Relaxed surfaces of Hf9Sc3AsTe23 (P31m)

Miller indices refer to the conventional cell with roughly a = 13.8 Å, c = 6.9 Å. A slab's termination, or an adsorbate's site, needn't be the most stable one. Unless it was free, the lattice is the bulk crystal's, which may come from another functional.

A (0001) slab with CO added as an adsorbate (As2CHf18OSc6Te46), relaxed in r2SCAN with the first 48 atoms held:
74
Lattice="13.819 0 0 -6.9095 11.9676 0 0 0 25.3594" pbc="T T F"
Te 11.51 0 6.237
Te 1.155 2 6.237
Te -5.755 9.968 6.237
Te 4.569 0 6.283
Te 8.038 2.018 6.269
Te -2.285 3.957 6.283
Te 4.638 3.998 6.269
Te 1.143 6.016 6.269
Te 8.053 5.952 6.269
Te -2.272 7.97 6.269
Te 4.625 8.011 6.283
Te 1.128 9.95 6.269
Hf 2.187 0 8.049
Sc 9.211 0 8.012
Hf -1.094 1.894 8.049
Hf 5.735 1.991 8.022
Sc 2.304 3.991 8.012
Hf 9.228 3.971 8.022
Hf -1.143 5.962 8.022
Hf 5.766 6.006 8.022
Sc -4.605 7.977 8.012
Hf 2.318 7.996 8.022
Hf -1.175 9.977 8.022
Hf 5.816 10.074 8.049
As 0 0 9.519
Te 6.879 0 9.767
Te 3.445 1.974 9.768
Te 10.387 1.997 9.768
Te -0.013 3.97 9.768
Te 6.91 3.989 9.77
Te -3.44 5.958 9.767
Te 3.47 6.01 9.767
Te 0 7.978 9.77
Te 6.896 7.997 9.768
Te -3.464 9.994 9.768
Te 3.478 9.971 9.768
Te 4.568 0 13.139
Te 11.52 0 13.09
Te 1.15 1.991 13.09
Te 8.042 2.013 13.13
Te -2.284 3.956 13.139
Te 4.632 3.997 13.13
Te 1.145 6.01 13.13
Te 8.055 5.958 13.13
Te -2.278 7.971 13.13
Te 4.626 8.012 13.139
Te -5.76 9.977 13.09
Te 1.132 9.955 13.13
Hf 2.384 0 14.817
Hf -1.193 2.065 14.817
Hf 5.718 9.904 14.817
Sc 9.21 0 14.871
Hf 5.765 2.004 14.888
Sc 2.305 3.992 14.871
Hf 9.201 3.991 14.887
Hf -1.147 5.995 14.888
Hf 5.762 5.973 14.887
Sc -4.605 7.976 14.871
Hf 2.292 7.977 14.888
Hf -1.145 9.964 14.887
As 0 0.001 16.203
Te 6.885 0 16.624
Te 3.444 1.962 16.619
Te 10.398 2.002 16.62
Te -0.023 3.963 16.619
Te 6.91 3.989 16.649
Te -3.443 5.963 16.624
Te 3.467 6.005 16.624
Te 0 7.979 16.649
Te 6.886 8.005 16.62
Te -3.466 10.006 16.62
Te 3.489 9.966 16.62
C 6.911 11.943 18.015
O 6.913 11.918 19.157

A (0001) slab with CO added as an adsorbate (As2CHf18OSc6Te46), relaxed in r2SCAN with the first 47 atoms held:
74
Lattice="13.819 0 0 -6.9095 11.9676 0 0 0 25.3594" pbc="T T F"
Te 6.877 0 6.231
Te 3.449 1.973 6.232
Te 10.386 2.001 6.232
Te -0.016 3.973 6.232
Te 6.91 3.989 6.227
Te -3.438 5.955 6.231
Te 3.471 6.012 6.231
Te 0 7.978 6.227
Te 6.893 7.994 6.232
Te -3.46 9.995 6.232
Te 3.477 9.967 6.232
As 0 0 6.532
Hf 2.206 0 7.953
Sc 9.212 0 7.983
Hf -1.103 1.91 7.953
Hf 5.736 1.991 7.977
Sc 2.303 3.99 7.983
Hf 9.227 3.972 7.977
Hf -1.144 5.963 7.977
Hf 5.766 6.005 7.977
Sc -4.606 7.978 7.983
Hf 2.318 7.996 7.977
Hf -1.174 9.977 7.977
Hf 5.807 10.057 7.953
Te 4.568 0 9.72
Te 8.042 2.013 9.73
Te -2.284 3.956 9.72
Te 4.632 3.997 9.73
Te 1.145 6.01 9.73
Te 8.055 5.958 9.73
Te -2.278 7.971 9.73
Te 4.626 8.012 9.72
Te 1.132 9.955 9.73
Te 11.52 0 9.77
Te 1.15 1.991 9.77
Te -5.76 9.977 9.77
Te 6.879 0 13.092
Te 3.445 1.974 13.092
Te 10.387 1.997 13.092
Te -0.013 3.97 13.092
Te 6.91 3.989 13.09
Te -3.44 5.958 13.092
Te 3.47 6.01 13.092
Te 0 7.978 13.09
Te 6.896 7.997 13.092
Te -3.464 9.994 13.092
Te 3.478 9.971 13.092
As 0 0.001 13.342
Hf 2.184 -0.001 14.813
Sc 9.209 0 14.845
Hf -1.092 1.892 14.814
Hf 5.733 1.99 14.835
Sc 2.305 3.993 14.845
Hf 9.23 3.969 14.836
Hf -1.143 5.959 14.836
Hf 5.767 6.008 14.835
Sc -4.605 7.976 14.847
Hf 2.32 7.998 14.835
Hf -1.177 9.977 14.835
Hf 5.819 10.076 14.813
Te 4.573 0 16.573
Te 11.499 0 16.616
Te 1.16 2.008 16.616
Te 8.034 2.019 16.588
Te -2.286 3.96 16.574
Te 4.642 4 16.588
Te 8.053 5.948 16.589
Te 1.144 6.02 16.588
Te -2.268 7.967 16.589
Te 4.623 8.007 16.573
Te 1.124 9.948 16.588
Te -5.751 9.962 16.62
C -0.569 1.008 19.93
O 13.761 0.052 20.238
